Relaxed structures: Fm-3m Al(100) on Fd-3m HfMo2(111)

15 cells of Al(100) on 5 of HfMo2(111), with [01-2] along [1-21]; the film is strained by +3.8% and −0.2% in the plane and −1.7% along its normal. The learned potential PET-MAD placed the film on the substrate, for up to three pairs of terminations. DFT then relaxed up to 6 Å on each side of the interface, with the rest of the substrate held and the rest of the film rigid, and the same atoms of each slab alone.

The interface (Al90Hf30Mo60), relaxed in r2SCAN+rVV10:
180
Lattice="0 9.2288 0 -13.3206 -4.6144 0 0 0 38.4" pbc="T T F"
Hf -10.652 -3.066 7.428
Hf -13.316 1.548 7.428
Hf -7.987 1.548 7.428
Hf -2.659 1.548 7.428
Hf -5.323 6.163 7.428
Mo -10.648 0.001 7.843
Mo -5.319 0.002 7.843
Mo -13.312 4.616 7.843
Mo -7.983 4.616 7.843
Mo -2.655 4.616 7.843
Hf -13.312 -1.531 8.36
Hf -7.983 -1.531 8.36
Hf -10.647 3.083 8.36
Hf -5.319 3.083 8.36
Hf -2.655 7.697 8.36
Mo -11.983 -3.845 9.96
Mo -10.653 -1.541 9.962
Mo -5.325 -1.54 9.962
Mo -11.984 0.771 9.963
Mo -9.319 0.77 9.96
Mo -6.655 0.771 9.963
Mo -3.991 0.77 9.96
Mo -1.327 0.771 9.963
Mo -13.317 3.074 9.962
Mo -7.989 3.074 9.962
Mo -2.66 3.074 9.962
Mo -9.32 5.385 9.963
Mo -6.655 5.384 9.96
Mo -3.991 5.385 9.963
Mo -1.327 5.384 9.96
Hf -13.318 -1.535 11.589
Hf -7.99 -1.535 11.589
Hf -10.654 3.079 11.589
Hf -5.326 3.079 11.589
Hf -2.662 7.694 11.589
Mo -10.656 -3.078 12.112
Mo -7.992 1.537 12.112
Mo -2.664 1.537 12.112
Mo -5.328 6.151 12.112
Mo 0 6.151 12.112
Hf -10.656 0 12.654
Hf -5.328 0 12.654
Hf 0 0 12.654
Hf -7.992 4.614 12.654
Hf -2.664 4.614 12.654
Mo -11.983 -2.309 14.281
Mo -9.325 -2.31 14.289
Mo -7.993 0.004 14.293
Mo -2.668 0.003 14.283
Mo -11.988 2.303 14.292
Mo -9.322 2.305 14.299
Mo -6.668 2.306 14.294
Mo -4.001 2.311 14.292
Mo -1.338 2.31 14.28
Mo -10.652 4.611 14.292
Mo -5.333 4.612 14.302
Mo -0.001 4.617 14.285
Mo -6.662 6.917 14.292
Mo -4.006 6.919 14.288
Mo -1.332 6.917 14.283
Hf -10.654 0.001 15.939
Hf -5.334 0.004 15.934
Hf -13.319 4.61 15.914
Hf -2.674 4.618 15.947
Hf -7.994 4.607 15.959
Mo -13.318 -1.531 16.439
Mo -2.67 7.694 16.438
Mo -7.99 -1.545 16.459
Mo -10.653 3.066 16.477
Mo -5.332 3.086 16.481
Hf -10.65 -3.085 16.962
Hf -7.992 1.544 16.996
Hf -2.668 1.555 16.955
Hf -5.338 6.154 16.989
Hf 0 6.155 16.975
Mo -11.967 -0.76 18.626
Mo -4.026 -0.725 18.64
Mo 0 1.526 18.608
Mo -1.329 8.481 18.599
Mo -9.302 -0.788 18.669
Mo -6.649 -0.748 18.656
Mo -10.647 1.496 18.71
Mo -5.321 1.591 18.671
Mo -11.992 3.839 18.668
Mo -9.355 3.819 18.733
Mo -6.674 3.864 18.717
Mo -3.968 3.896 18.728
Mo -1.347 3.876 18.66
Mo -8.003 6.1 18.677
Mo -2.68 6.171 18.676
Al -10.677 -3.067 19.805
Al -2.637 1.539 19.803
Al -5.346 6.19 19.837
Al -0.022 6.164 19.838
Al -7.962 1.524 19.87
Al -13.273 -1.606 20.809
Al -5.372 0.112 20.843
Al -0.102 0.063 20.802
Al -2.677 7.914 20.829
Al -7.804 -1.657 20.889
Al -10.59 -0.254 20.879
Al -2.387 4.806 20.948
Al -11.023 2.884 20.982
Al -5.288 3.208 20.988
Al -8.091 4.534 20.982
Al -0.104 6.227 22.746
Al -11.615 -2.028 22.912
Al -1.861 0.607 22.86
Al -7.204 2.481 22.86
Al -6.266 5.329 22.864
Al -8.994 -2.933 22.964
Al -5.427 -1.268 23.023
Al -8.152 -0.12 22.966
Al -4.506 1.506 22.997
Al -10.754 0.879 23.141
Al -1.06 3.449 23.091
Al -9.733 3.567 23.113
Al -3.737 4.253 23.104
Al -12.405 4.362 23.113
Al -2.783 6.964 23.158
Al -7.218 -2.071 24.947
Al -12.527 -0.227 24.938
Al -6.307 0.652 24.941
Al -0.972 8.049 24.937
Al -9.869 -1.135 24.958
Al -3.625 -0.27 24.96
Al -0.089 1.6 24.951
Al -8.946 1.658 24.997
Al -11.657 2.548 25.026
Al -2.771 2.48 24.974
Al -5.472 3.395 24.974
Al -8.014 4.424 24.971
Al -10.715 5.336 24.987
Al -1.837 5.274 25.011
Al -4.563 6.159 25.005
Al -8.97 -3.013 26.942
Al -11.634 -2.09 26.942
Al -5.418 -1.167 26.942
Al -8.082 -0.244 26.942
Al -10.746 0.679 26.942
Al -1.866 0.679 26.942
Al -4.53 1.602 26.942
Al -7.194 2.525 26.942
Al -9.858 3.447 26.942
Al -0.978 3.447 26.942
Al -12.522 4.37 26.942
Al -3.642 4.37 26.942
Al -6.306 5.293 26.942
Al -0.09 6.216 26.942
Al -2.754 7.139 26.942
Al -7.194 -2.088 28.925
Al -9.858 -1.165 28.925
Al -12.523 -0.242 28.925
Al -3.642 -0.242 28.925
Al -6.306 0.68 28.925
Al -8.97 1.603 28.925
Al -0.09 1.603 28.925
Al -11.634 2.526 28.925
Al -2.754 2.526 28.925
Al -5.418 3.449 28.925
Al -8.082 4.372 28.925
Al -10.746 5.295 28.925
Al -1.866 5.295 28.925
Al -4.53 6.218 28.925
Al -0.978 8.063 28.925
Al -8.972 -3.014 30.928
Al -11.636 -2.091 30.928
Al -5.42 -1.168 30.928
Al -8.084 -0.245 30.928
Al -10.748 0.678 30.928
Al -1.868 0.678 30.928
Al -4.532 1.601 30.928
Al -7.196 2.524 30.928
Al -9.86 3.447 30.928
Al -0.98 3.447 30.928
Al -12.524 4.37 30.928
Al -3.644 4.37 30.928
Al -6.308 5.292 30.928
Al -0.091 6.215 30.928
Al -2.756 7.138 30.928

The strained slab of Fm-3m Al(100) alone (Al90), relaxed in r2SCAN+rVV10:
90
Lattice="0 9.2288 0 -13.3206 -4.6144 0 0 0 23.04" pbc="T T F"
Al -7.182 -2.09 6.554
Al -9.846 -1.167 6.554
Al -12.51 -0.244 6.554
Al -3.63 -0.244 6.554
Al -6.294 0.679 6.554
Al -8.958 1.602 6.554
Al -0.078 1.602 6.554
Al -11.622 2.525 6.554
Al -2.742 2.525 6.554
Al -5.406 3.447 6.554
Al -8.07 4.37 6.554
Al -10.734 5.293 6.554
Al -1.854 5.293 6.554
Al -4.518 6.216 6.554
Al -0.966 8.062 6.554
Al -8.958 -3.013 8.546
Al -11.622 -2.09 8.546
Al -5.406 -1.167 8.546
Al -8.07 -0.244 8.546
Al -10.734 0.679 8.546
Al -1.854 0.679 8.546
Al -4.518 1.602 8.546
Al -7.182 2.524 8.546
Al -9.846 3.447 8.546
Al -0.966 3.447 8.546
Al -12.51 4.37 8.546
Al -3.63 4.37 8.546
Al -6.294 5.293 8.546
Al -0.078 6.216 8.546
Al -2.742 7.139 8.546
Al -7.182 -2.09 10.548
Al -9.846 -1.167 10.548
Al -12.51 -0.244 10.548
Al -3.63 -0.244 10.548
Al -6.294 0.679 10.548
Al -8.958 1.602 10.548
Al -0.078 1.602 10.548
Al -11.622 2.525 10.548
Al -2.742 2.525 10.548
Al -5.406 3.447 10.548
Al -8.07 4.37 10.548
Al -10.734 5.293 10.548
Al -1.854 5.293 10.548
Al -4.518 6.216 10.548
Al -0.966 8.062 10.548
Al -8.958 -3.013 12.517
Al -11.622 -2.09 12.517
Al -5.406 -1.167 12.517
Al -8.07 -0.244 12.517
Al -10.734 0.679 12.517
Al -1.854 0.679 12.517
Al -4.518 1.602 12.517
Al -7.182 2.524 12.517
Al -9.846 3.447 12.517
Al -0.965 3.447 12.517
Al -12.51 4.37 12.517
Al -3.63 4.37 12.517
Al -6.294 5.293 12.517
Al -0.077 6.216 12.517
Al -2.742 7.139 12.517
Al -7.182 -2.088 14.5
Al -9.846 -1.165 14.5
Al -12.51 -0.242 14.5
Al -3.63 -0.242 14.5
Al -6.294 0.68 14.5
Al -8.958 1.603 14.5
Al -0.078 1.603 14.5
Al -11.622 2.526 14.5
Al -2.742 2.526 14.5
Al -5.406 3.449 14.5
Al -8.07 4.372 14.5
Al -10.734 5.295 14.5
Al -1.854 5.295 14.5
Al -4.518 6.218 14.5
Al -0.966 8.063 14.5
Al -8.96 -3.014 16.503
Al -11.624 -2.091 16.503
Al -5.408 -1.168 16.503
Al -8.072 -0.245 16.503
Al -10.736 0.678 16.503
Al -1.855 0.678 16.503
Al -4.519 1.601 16.503
Al -7.184 2.524 16.503
Al -9.848 3.447 16.503
Al -0.967 3.447 16.503
Al -12.512 4.37 16.503
Al -3.631 4.37 16.503
Al -6.296 5.292 16.503
Al -0.079 6.215 16.503
Al -2.744 7.138 16.503

The interface (Al90Hf30Mo60), relaxed in r2SCAN+rVV10:
180
Lattice="0 9.2288 0 -13.3206 -4.6144 0 0 0 38.4" pbc="T T F"
Mo -10.657 0.01 7.479
Mo -5.329 0.01 7.479
Mo -0.001 0.01 7.479
Mo -7.993 4.624 7.479
Mo -2.665 4.624 7.479
Hf -13.316 -1.522 7.939
Hf -7.988 -1.522 7.939
Hf -10.652 3.092 7.939
Hf -5.323 3.092 7.939
Hf -2.659 7.706 7.939
Mo -11.969 -3.832 9.406
Mo -10.652 -1.551 9.406
Mo -5.324 -1.551 9.406
Mo -11.997 0.783 9.409
Mo -9.305 0.783 9.406
Mo -6.669 0.783 9.409
Mo -3.977 0.782 9.406
Mo -1.34 0.783 9.409
Mo -13.316 3.063 9.406
Mo -7.988 3.063 9.406
Mo -2.66 3.063 9.406
Mo -9.333 5.397 9.409
Mo -6.641 5.397 9.406
Mo -4.004 5.397 9.409
Mo -1.313 5.397 9.406
Hf -13.318 -1.534 11.049
Hf -7.99 -1.534 11.049
Hf -10.654 3.08 11.049
Hf -5.325 3.08 11.049
Hf -2.661 7.695 11.049
Mo -10.654 -3.075 11.57
Mo -13.318 1.539 11.57
Mo -7.99 1.539 11.57
Mo -2.662 1.539 11.57
Mo -5.326 6.153 11.57
Hf -10.655 0.002 12.131
Hf -5.327 0.002 12.131
Hf 0.001 0.002 12.131
Hf -7.991 4.617 12.131
Hf -2.663 4.617 12.131
Mo -11.989 -2.307 13.745
Mo -9.324 -2.307 13.745
Mo -6.66 -2.307 13.745
Mo -7.992 0 13.745
Mo -2.664 0 13.745
Mo -11.989 2.307 13.745
Mo -9.324 2.307 13.745
Mo -6.66 2.307 13.745
Mo -3.996 2.307 13.745
Mo -1.332 2.307 13.745
Mo -10.656 4.614 13.745
Mo -5.328 4.614 13.745
Mo 0 4.614 13.745
Mo -3.996 6.922 13.745
Mo -1.332 6.922 13.745
Hf -10.656 -0.003 15.37
Hf -5.339 -0.008 15.383
Hf -7.998 4.611 15.382
Hf -2.674 4.618 15.371
Hf -0.006 9.221 15.371
Mo -8.001 -1.545 15.927
Mo -10.664 3.07 15.916
Mo -5.339 3.073 15.916
Mo -0.006 3.074 15.9
Mo -2.679 7.689 15.92
Hf -10.657 -3.086 16.47
Hf -8.004 1.526 16.471
Hf -2.676 1.533 16.463
Hf -5.341 6.153 16.485
Hf -0.01 6.159 16.464
Mo -11.966 -0.751 18.046
Mo -0.008 1.499 18.048
Mo -1.369 3.873 18.043
Mo -9.355 -0.779 18.103
Mo -6.651 -0.777 18.113
Mo -4.03 -0.771 18.118
Mo -10.676 1.5 18.092
Mo -5.339 1.496 18.081
Mo -9.323 3.837 18.085
Mo -12.023 3.854 18.094
Mo -6.686 3.853 18.082
Mo -3.982 3.861 18.066
Mo -8.002 6.111 18.121
Mo -2.679 6.138 18.106
Mo -1.334 8.469 18.091
Hf -10.657 -3.084 19.709
Hf -13.319 1.545 19.709
Hf -8.004 1.512 19.68
Hf -2.681 1.532 19.7
Hf -5.331 6.148 19.77
Al -0.027 3.09 20.132
Al -5.261 3.111 20.216
Al -8.024 -1.607 20.291
Al -10.746 3.086 20.256
Al -2.645 7.686 20.287
Al -10.677 -0.026 20.423
Al -5.325 0 20.394
Al -0.032 0.024 20.357
Al -7.991 4.538 20.362
Al -2.655 4.559 20.358
Al -11.989 -2.299 22.179
Al -13.229 0.057 22.227
Al -6.641 2.291 22.215
Al -9.238 2.351 22.206
Al -1.384 2.351 22.212
Al -8.052 0.071 22.277
Al -2.733 0.062 22.436
Al -10.62 4.68 22.425
Al -3.988 2.325 22.517
Al -5.25 4.64 22.457
Al -6.712 6.873 22.53
Al -4.017 6.96 22.459
Al -1.189 7.042 22.501
Al -9.446 -2.131 22.701
Al -11.832 2.216 22.729
Al -0.011 0.205 23.031
Al -7.934 4.498 23.035
Al -2.423 4.676 23.048
Al -5.517 0.011 23.082
Al -11.671 -0.704 24.263
Al -9.7 0.778 24.312
Al -11.549 -3.194 24.799
Al -9.728 3.3 24.774
Al -0.197 5.642 24.85
Al -7.781 -0.924 24.858
Al -7.115 1.901 24.858
Al -0.906 2.791 24.863
Al -2.723 6.529 24.933
Al -1.748 -0.013 25.007
Al -3.666 3.697 25.023
Al -6.223 4.705 25.027
Al -5.255 7.37 24.963
Al -4.306 1.011 25.059
Al -12.444 3.525 25.055
Al -8.839 5.799 25.055
Al -13.308 -3.65 26.931
Al -9.756 -1.804 26.931
Al -12.42 -0.881 26.931
Al -3.54 -0.881 26.931
Al -6.204 0.042 26.931
Al -8.868 0.965 26.931
Al -11.532 1.888 26.931
Al -2.652 1.887 26.931
Al -5.316 2.81 26.931
Al -7.98 3.733 26.931
Al -10.644 4.656 26.931
Al -1.764 4.656 26.931
Al -4.428 5.579 26.931
Al -7.092 6.502 26.931
Al -0.876 7.425 26.931
Al -11.532 -2.725 28.914
Al -5.316 -1.802 28.914
Al -7.98 -0.879 28.914
Al -10.644 0.043 28.914
Al -1.764 0.043 28.914
Al -13.308 0.966 28.914
Al -4.428 0.966 28.914
Al -7.092 1.889 28.914
Al -9.756 2.812 28.914
Al -0.876 2.812 28.914
Al -12.42 3.735 28.914
Al -3.54 3.735 28.914
Al -6.204 4.658 28.914
Al -8.868 5.581 28.914
Al -2.652 6.504 28.914
Al -13.31 -3.651 30.917
Al -9.758 -1.805 30.917
Al -12.422 -0.882 30.917
Al -3.542 -0.882 30.917
Al -6.206 0.041 30.917
Al -8.87 0.964 30.917
Al -11.534 1.887 30.917
Al -2.654 1.887 30.917
Al -5.318 2.809 30.917
Al -7.982 3.732 30.917
Al -10.646 4.655 30.917
Al -1.765 4.655 30.917
Al -4.429 5.578 30.917
Al -7.094 6.501 30.917
Al -0.877 7.424 30.917

The interface (Al90Hf30Mo60), relaxed in r2SCAN+rVV10:
180
Lattice="0 9.2288 0 -13.3206 -4.6144 0 0 0 36" pbc="T T F"
Mo -12.032 -3.877 6.513
Mo -10.659 -1.487 6.522
Mo -5.331 -1.487 6.522
Mo -11.941 0.738 6.513
Mo -9.368 0.737 6.513
Mo -6.612 0.738 6.513
Mo -4.04 0.737 6.513
Mo -1.284 0.738 6.513
Mo -7.995 3.127 6.522
Mo -2.667 3.127 6.522
Mo -9.277 5.352 6.513
Mo -6.704 5.351 6.513
Mo -3.948 5.352 6.513
Mo -1.375 5.351 6.513
Mo -0.003 7.741 6.522
Hf -7.993 -1.537 7.987
Hf -10.657 3.077 7.987
Hf -5.329 3.077 7.987
Hf 0 3.077 7.987
Hf -2.665 7.692 7.987
Mo -10.657 -3.077 8.569
Mo -7.992 1.537 8.569
Mo -2.664 1.537 8.569
Mo -5.328 6.152 8.569
Mo 0 6.152 8.569
Hf -10.659 0 9.106
Hf -5.33 0 9.106
Hf -0.002 0 9.106
Hf -7.995 4.615 9.106
Hf -2.666 4.615 9.106
Mo -11.989 -2.308 10.706
Mo -9.323 -2.308 10.707
Mo -7.994 -0.005 10.705
Mo -2.666 -0.005 10.705
Mo -11.987 2.306 10.707
Mo -9.325 2.306 10.706
Mo -6.659 2.306 10.707
Mo -3.997 2.306 10.706
Mo -1.331 2.306 10.707
Mo -10.658 4.61 10.705
Mo -5.33 4.61 10.705
Mo -0.001 4.61 10.705
Mo -6.661 6.92 10.706
Mo -3.995 6.921 10.707
Mo -1.333 6.92 10.706
Hf -10.656 0 12.324
Hf -5.328 0 12.324
Hf 0 0 12.324
Hf -7.992 4.614 12.324
Hf -2.664 4.614 12.324
Mo -13.314 -1.539 12.868
Mo -7.992 -1.543 12.882
Mo -10.658 3.079 12.885
Mo -5.331 3.073 12.87
Mo -2.664 7.689 12.874
Hf -10.652 -3.077 13.43
Hf -13.315 1.55 13.422
Hf -7.994 1.533 13.426
Hf -2.663 1.533 13.411
Hf -5.332 6.141 13.428
Mo -13.316 -3.069 15.038
Mo -11.974 -0.75 15.023
Mo -3.995 -0.793 15.038
Mo -5.332 1.518 15.033
Mo -6.666 3.83 15.045
Mo -3.993 3.826 15.036
Mo -1.323 3.856 15.018
Mo -2.668 6.14 15.04
Mo -9.313 -0.775 15.058
Mo -6.664 -0.791 15.055
Mo -10.654 1.554 15.062
Mo -9.334 3.844 15.063
Mo -11.989 3.861 15.06
Mo -7.996 6.143 15.066
Mo -1.339 8.448 15.052
Hf -2.656 1.524 16.612
Hf -10.67 -3.058 16.684
Hf -7.985 1.522 16.668
Hf -5.33 6.102 16.675
Hf -0.006 6.201 16.658
Mo -5.271 -0.094 17.197
Mo -10.631 0.037 17.198
Mo -0.092 0.059 17.199
Mo -8.018 4.596 17.215
Mo -2.658 4.554 17.203
Hf -13.28 -1.46 17.594
Hf -5.311 3 17.654
Hf -2.712 7.612 17.702
Hf -7.979 -1.554 17.771
Hf -10.66 3.102 17.76
Al -6.622 0.715 19.204
Al -3.806 0.708 19.23
Al -1.356 5.408 19.236
Al -12.213 -3.719 19.316
Al -10.613 -1.522 19.303
Al -9.272 0.762 19.342
Al -11.965 0.981 19.253
Al -2.417 2.901 19.309
Al -7.934 3.046 19.283
Al -4.061 5.204 19.281
Al -9.456 5.332 19.268
Al -6.71 5.406 19.282
Al -0.259 7.814 19.324
Al -5.276 -1.615 19.383
Al -13.056 -1.149 20.343
Al -5.378 2.716 20.5
Al -7.657 -1.357 20.929
Al -10.22 2.936 21.027
Al -3.099 6.843 21.243
Al -2.158 0.132 21.453
Al -5.113 0.16 21.524
Al -10.846 0.073 21.645
Al -7.659 1.617 21.608
Al -0.318 5.808 21.641
Al -12.778 3.899 21.714
Al -3.678 4.187 21.742
Al -11.712 -2.808 21.792
Al -6.489 4.823 21.799
Al -9.127 5.561 21.812
Al -1.481 2.714 21.924
Al -5.65 2.723 23.371
Al -12.767 -0.852 23.51
Al -10.056 -1.751 23.62
Al -3.895 -0.905 23.606
Al -6.62 0.019 23.644
Al -9.249 0.983 23.643
Al -11.857 1.914 23.554
Al -8.299 3.671 23.555
Al -10.948 4.586 23.624
Al -7.408 6.592 23.58
Al -1.273 7.483 23.57
Al -0.343 0.958 23.659
Al -3.112 1.785 23.661
Al -2.066 4.731 23.695
Al -4.764 5.67 23.654
Al -11.881 -2.72 25.572
Al -5.664 -1.797 25.572
Al -8.329 -0.875 25.572
Al -10.993 0.048 25.572
Al -2.112 0.048 25.572
Al -4.776 0.971 25.572
Al -7.44 1.894 25.572
Al -10.105 2.817 25.572
Al -1.224 2.817 25.572
Al -12.769 3.74 25.572
Al -3.888 3.74 25.572
Al -6.552 4.663 25.572
Al -9.216 5.586 25.572
Al -0.336 5.586 25.572
Al -3 6.508 25.572
Al -10.105 -1.796 27.555
Al -12.769 -0.873 27.555
Al -3.889 -0.873 27.555
Al -6.553 0.05 27.555
Al -9.217 0.973 27.555
Al -0.336 0.973 27.555
Al -11.881 1.896 27.555
Al -3.001 1.896 27.555
Al -5.665 2.819 27.555
Al -8.329 3.742 27.555
Al -10.993 4.664 27.555
Al -2.112 4.664 27.555
Al -4.777 5.587 27.555
Al -7.441 6.51 27.555
Al -1.224 7.433 27.555
Al -11.883 -2.721 29.558
Al -5.666 -1.798 29.558
Al -8.33 -0.875 29.558
Al -10.995 0.048 29.558
Al -2.114 0.048 29.558
Al -4.778 0.97 29.558
Al -7.442 1.893 29.558
Al -10.106 2.816 29.558
Al -1.226 2.816 29.558
Al -12.771 3.739 29.558
Al -3.89 3.739 29.558
Al -6.554 4.662 29.558
Al -9.218 5.585 29.558
Al -0.338 5.585 29.558
Al -3.002 6.508 29.558
